Relaxed structures from a DFT study of RuH(PF3)2 adsorbed on Ru/Si-terminated CsCl-type RuSi(110)

They can include metastable forms and reference structures, such as a clean host or a free molecule. Learned potentials proposed many of the starting structures, and made any amorphous part.

A slab (F6HP2Ru33Si32), relaxed in rev-vdW-DF2 with the first 32 atoms held:
74
Lattice="10.1525 0 0 -3.3842 9.5719 0 0 0 25" pbc="T T F"
Ru 0.846 1.196 6
Si 3.384 1.196 6
Ru 5.922 1.196 6
Si 8.46 1.196 6
Si 0 3.59 6
Ru 2.538 3.59 6
Si 5.076 3.59 6
Ru 7.614 3.59 6
Ru -0.846 5.982 6
Si 1.692 5.982 6
Ru 4.23 5.982 6
Si 6.768 5.982 6
Si -1.692 8.375 6
Ru 0.846 8.375 6
Si 3.384 8.375 6
Ru 5.922 8.375 6
Si 0 0 8.072
Ru 2.538 0 8.072
Si 5.076 0 8.072
Ru 7.614 0 8.072
Ru -0.846 2.393 8.072
Si 1.692 2.393 8.072
Ru 4.23 2.393 8.072
Si 6.768 2.393 8.072
Si -1.692 4.786 8.072
Ru 0.846 4.786 8.072
Si 3.384 4.786 8.072
Ru 5.922 4.786 8.072
Ru -2.538 7.179 8.072
Si 0 7.179 8.072
Ru 2.538 7.179 8.072
Si 5.076 7.179 8.072
Ru 0.846 1.198 10.099
Ru 5.916 1.194 10.085
Ru 2.547 3.575 10.123
Ru 7.611 3.592 10.084
Ru -0.845 5.98 10.088
Ru 4.218 5.979 10.099
Ru 0.841 8.376 10.089
Ru 5.925 8.373 10.087
Si 3.386 1.192 10.201
Si 8.457 1.191 10.171
Si -0.002 3.594 10.191
Si 5.087 3.599 10.189
Si 1.69 5.984 10.194
Si 6.77 5.99 10.176
Si -1.695 8.377 10.18
Si 3.387 8.377 10.18
Ru 9.264 2.377 12.117
Ru 0.822 4.803 12.139
Ru 5.936 4.821 12.121
Ru -2.534 7.185 12.124
Ru 2.534 7.212 12.126
Ru -0.856 9.561 12.128
Ru 4.248 9.565 12.123
Si 5.096 0.021 12.243
Ru 4.321 2.374 12.169
Si -1.687 4.791 12.241
Si -0.001 7.162 12.234
Si 1.579 2.326 12.297
Si 6.762 2.388 12.256
Si 3.41 4.834 12.256
Si 5.092 7.205 12.273
Si 6.753 9.549 12.291
H 4.124 2.62 13.931
Ru 2.525 3.405 14.123
F 2.845 0.29 15.103
P 1.092 4.596 15.321
F 1.028 6.178 15.263
F -0.461 4.301 15.378
P 2.358 1.738 15.548
F 0.934 1.309 16.081
F 3.106 1.776 16.936
F 1.344 4.505 16.887

A slab (F6HP2Ru33Si32), relaxed in rev-vdW-DF2 with the first 32 atoms held:
74
Lattice="10.1525 0 0 -3.3842 9.5719 0 0 0 25" pbc="T T F"
Ru 0.846 1.196 6
Si 3.384 1.196 6
Ru 5.922 1.196 6
Si 8.46 1.196 6
Si 0 3.59 6
Ru 2.538 3.59 6
Si 5.076 3.59 6
Ru 7.614 3.59 6
Ru -0.846 5.982 6
Si 1.692 5.982 6
Ru 4.23 5.982 6
Si 6.768 5.982 6
Si -1.692 8.375 6
Ru 0.846 8.375 6
Si 3.384 8.375 6
Ru 5.922 8.375 6
Si 0 0 8.072
Ru 2.538 0 8.072
Si 5.076 0 8.072
Ru 7.614 0 8.072
Ru -0.846 2.393 8.072
Si 1.692 2.393 8.072
Ru 4.23 2.393 8.072
Si 6.768 2.393 8.072
Si -1.692 4.786 8.072
Ru 0.846 4.786 8.072
Si 3.384 4.786 8.072
Ru 5.922 4.786 8.072
Ru -2.538 7.179 8.072
Si 0 7.179 8.072
Ru 2.538 7.179 8.072
Si 5.076 7.179 8.072
Ru 0.842 1.198 10.084
Ru 5.925 1.195 10.087
Ru 2.538 3.596 10.085
Ru 7.614 3.602 10.098
Ru -0.83 5.978 10.123
Ru 4.228 5.987 10.089
Ru 0.844 8.374 10.099
Ru 5.925 8.375 10.088
Si 3.389 1.202 10.171
Si 8.454 1.192 10.176
Si -0.005 3.576 10.189
Si 5.076 3.587 10.18
Si 1.697 5.982 10.201
Si 6.767 5.984 10.194
Si -1.697 8.376 10.191
Si 3.381 8.377 10.18
Ru 2.539 0.045 12.117
Ru 4.243 2.379 12.123
Ru 9.278 2.369 12.121
Ru 5.891 4.779 12.126
Ru 2.546 7.192 12.128
Ru 7.591 7.196 12.14
Ru 4.226 9.566 12.124
Ru 0.894 4.707 12.169
Si 3.371 4.761 12.243
Si 5.093 7.185 12.234
Si 6.766 9.566 12.24
Si 5.093 0.023 12.291
Si 1.694 2.401 12.256
Si 6.749 2.369 12.273
Si 8.424 4.747 12.256
Si 0.027 7.309 12.299
H 0.591 4.808 13.93
Ru -0.677 6.058 14.124
F 2.37 6.775 15.108
F 6.365 6.574 15.266
P -2.27 7.025 15.322
F -2.494 8.59 15.375
P 0.843 6.752 15.554
F 0.779 8.23 16.107
F 1.055 6.014 16.932
F -2.101 6.82 16.888

A slab (F6HP2Ru33Si32), relaxed in rev-vdW-DF2 with the first 32 atoms held:
74
Lattice="10.1525 0 0 -3.3842 9.5719 0 0 0 25" pbc="T T F"
Ru 0.846 1.196 6
Si 3.384 1.196 6
Ru 5.922 1.196 6
Si 8.46 1.196 6
Si 0 3.59 6
Ru 2.538 3.59 6
Si 5.076 3.59 6
Ru 7.614 3.59 6
Ru -0.846 5.982 6
Si 1.692 5.982 6
Ru 4.23 5.982 6
Si 6.768 5.982 6
Si -1.692 8.375 6
Ru 0.846 8.375 6
Si 3.384 8.375 6
Ru 5.922 8.375 6
Si 0 0 8.072
Ru 2.538 0 8.072
Si 5.076 0 8.072
Ru 7.614 0 8.072
Ru -0.846 2.393 8.072
Si 1.692 2.393 8.072
Ru 4.23 2.393 8.072
Si 6.768 2.393 8.072
Si -1.692 4.786 8.072
Ru 0.846 4.786 8.072
Si 3.384 4.786 8.072
Ru 5.922 4.786 8.072
Ru -2.538 7.179 8.072
Si 0 7.179 8.072
Ru 2.538 7.179 8.072
Si 5.076 7.179 8.072
Ru 0.838 1.196 10.094
Ru 5.922 1.19 10.092
Ru 2.551 3.579 10.079
Ru 7.608 3.588 10.101
Ru -0.841 5.97 10.102
Ru 4.227 5.983 10.087
Ru 0.839 8.37 10.1
Ru 5.915 8.38 10.094
Si 3.386 1.196 10.175
Si 8.463 1.2 10.187
Si 0.014 3.587 10.197
Si 5.075 3.584 10.178
Si 1.696 5.98 10.187
Si 6.764 5.995 10.187
Si -1.698 8.376 10.192
Si 3.386 8.379 10.183
Ru 2.537 0.031 12.126
Ru 7.613 0.015 12.132
Ru 4.24 2.381 12.127
Ru 9.299 2.401 12.142
Ru 0.9 4.772 12.142
Ru 5.886 4.789 12.122
Ru 2.552 7.195 12.126
Ru 7.608 7.182 12.134
Si 8.395 4.748 12.208
Si 3.361 4.765 12.237
Si 5.08 0.006 12.276
Si 1.694 2.424 12.259
Si 6.753 2.384 12.265
Si 5.102 7.201 12.251
Si 0.028 7.277 12.308
Si 6.768 9.56 12.268
Ru -0.721 5.861 14.115
H -0.6 7.366 14.651
F 6.438 5.066 15.234
F 2.34 5.843 15.373
P 0.879 5.241 15.51
P 7.702 6.001 15.472
F 6.923 7.365 15.64
F 1.284 3.721 15.684
F 0.693 5.57 17.044
F 7.882 5.69 17.009

A slab (F6HP2Ru33Si32), relaxed in rev-vdW-DF2 with the first 32 atoms held:
74
Lattice="10.1525 0 0 -3.3842 9.5719 0 0 0 25" pbc="T T F"
Ru 0.846 1.196 6
Si 3.384 1.196 6
Ru 5.922 1.196 6
Si 8.46 1.196 6
Si 0 3.59 6
Ru 2.538 3.59 6
Si 5.076 3.59 6
Ru 7.614 3.59 6
Ru -0.846 5.982 6
Si 1.692 5.982 6
Ru 4.23 5.982 6
Si 6.768 5.982 6
Si -1.692 8.375 6
Ru 0.846 8.375 6
Si 3.384 8.375 6
Ru 5.922 8.375 6
Si 0 0 8.072
Ru 2.538 0 8.072
Si 5.076 0 8.072
Ru 7.614 0 8.072
Ru -0.846 2.393 8.072
Si 1.692 2.393 8.072
Ru 4.23 2.393 8.072
Si 6.768 2.393 8.072
Si -1.692 4.786 8.072
Ru 0.846 4.786 8.072
Si 3.384 4.786 8.072
Ru 5.922 4.786 8.072
Ru -2.538 7.179 8.072
Si 0 7.179 8.072
Ru 2.538 7.179 8.072
Si 5.076 7.179 8.072
Ru 0.841 1.195 10.092
Ru 5.924 1.194 10.087
Ru 2.54 3.584 10.101
Ru 7.621 3.585 10.094
Ru -0.843 5.975 10.094
Ru 4.218 5.984 10.103
Ru 0.832 8.384 10.079
Ru 5.919 8.368 10.1
Si 3.38 1.194 10.178
Si 8.463 1.199 10.183
Si 0.003 3.593 10.187
Si 5.089 3.589 10.186
Si 1.685 5.995 10.197
Si 6.771 5.977 10.192
Si -1.693 8.377 10.175
Si 3.381 8.379 10.188
Ru 2.523 0.004 12.127
Ru 7.624 0.019 12.126
Ru -0.831 2.396 12.132
Ru 4.244 2.36 12.122
Ru 0.856 4.782 12.142
Ru 5.927 4.78 12.134
Ru -2.509 7.188 12.125
Ru 2.506 7.224 12.142
Si 3.371 4.713 12.21
Si 1.68 9.543 12.237
Si 0.005 0.005 12.276
Si 1.688 2.376 12.264
Si 6.781 2.425 12.251
Si 8.449 4.781 12.268
Si 0.028 7.19 12.259
Si 5.159 7.239 12.306
Ru 4.081 6.064 14.116
H 5.46 6.689 14.637
F 4.362 2.983 15.249
F 3.097 8.961 15.363
P 4.809 4.491 15.478
P 2.98 7.386 15.506
F 6.358 4.23 15.642
F 1.409 7.297 15.678
F 4.46 4.562 17.015
F 3.349 7.318 17.041

A slab (F6HP2Ru33Si32), relaxed in rev-vdW-DF2 with the first 32 atoms held:
74
Lattice="10.1525 0 0 -3.3842 9.5719 0 0 0 25" pbc="T T F"
Ru 0.846 1.196 6
Si 3.384 1.196 6
Ru 5.922 1.196 6
Si 8.46 1.196 6
Si 0 3.59 6
Ru 2.538 3.59 6
Si 5.076 3.59 6
Ru 7.614 3.59 6
Ru -0.846 5.982 6
Si 1.692 5.982 6
Ru 4.23 5.982 6
Si 6.768 5.982 6
Si -1.692 8.375 6
Ru 0.846 8.375 6
Si 3.384 8.375 6
Ru 5.922 8.375 6
Si 0 0 8.072
Ru 2.538 0 8.072
Si 5.076 0 8.072
Ru 7.614 0 8.072
Ru -0.846 2.393 8.072
Si 1.692 2.393 8.072
Ru 4.23 2.393 8.072
Si 6.768 2.393 8.072
Si -1.692 4.786 8.072
Ru 0.846 4.786 8.072
Si 3.384 4.786 8.072
Ru 5.922 4.786 8.072
Ru -2.538 7.179 8.072
Si 0 7.179 8.072
Ru 2.538 7.179 8.072
Si 5.076 7.179 8.072
Ru 0.853 1.192 10.094
Ru 5.929 1.202 10.1
Ru 2.541 3.589 10.087
Ru 7.609 3.601 10.103
Ru -0.84 5.983 10.101
Ru 4.217 5.993 10.079
Ru 0.846 8.381 10.092
Ru 5.931 8.376 10.094
Si 3.383 1.192 10.183
Si 8.466 1.196 10.192
Si 0.004 3.577 10.186
Si 5.072 3.592 10.188
Si 1.693 5.987 10.178
Si 6.754 5.984 10.197
Si -1.695 8.371 10.187
Si 3.382 8.376 10.175
Ru -0.839 2.39 12.134
Ru 4.216 2.377 12.126
Ru 0.882 4.783 12.122
Ru 5.868 4.8 12.142
Ru -2.531 7.17 12.142
Ru 2.528 7.191 12.127
Ru 4.231 9.541 12.125
Ru -0.845 9.557 12.132
Si -1.628 4.824 12.209
Si 3.407 4.807 12.237
Si 0.001 0.012 12.268
Si 6.741 2.295 12.307
Si 1.666 2.371 12.251
Si 5.075 7.148 12.259
Si 0.015 7.188 12.264
Si 1.689 9.566 12.276
Ru 7.488 3.707 14.116
H 7.365 2.199 14.641
F 0.336 4.482 15.235
F 4.432 3.663 15.365
P -0.937 3.559 15.476
P 5.876 4.304 15.507
F -0.172 2.189 15.653
F 5.432 5.813 15.68
F -1.118 3.882 17.01
F 6.067 3.98 17.042
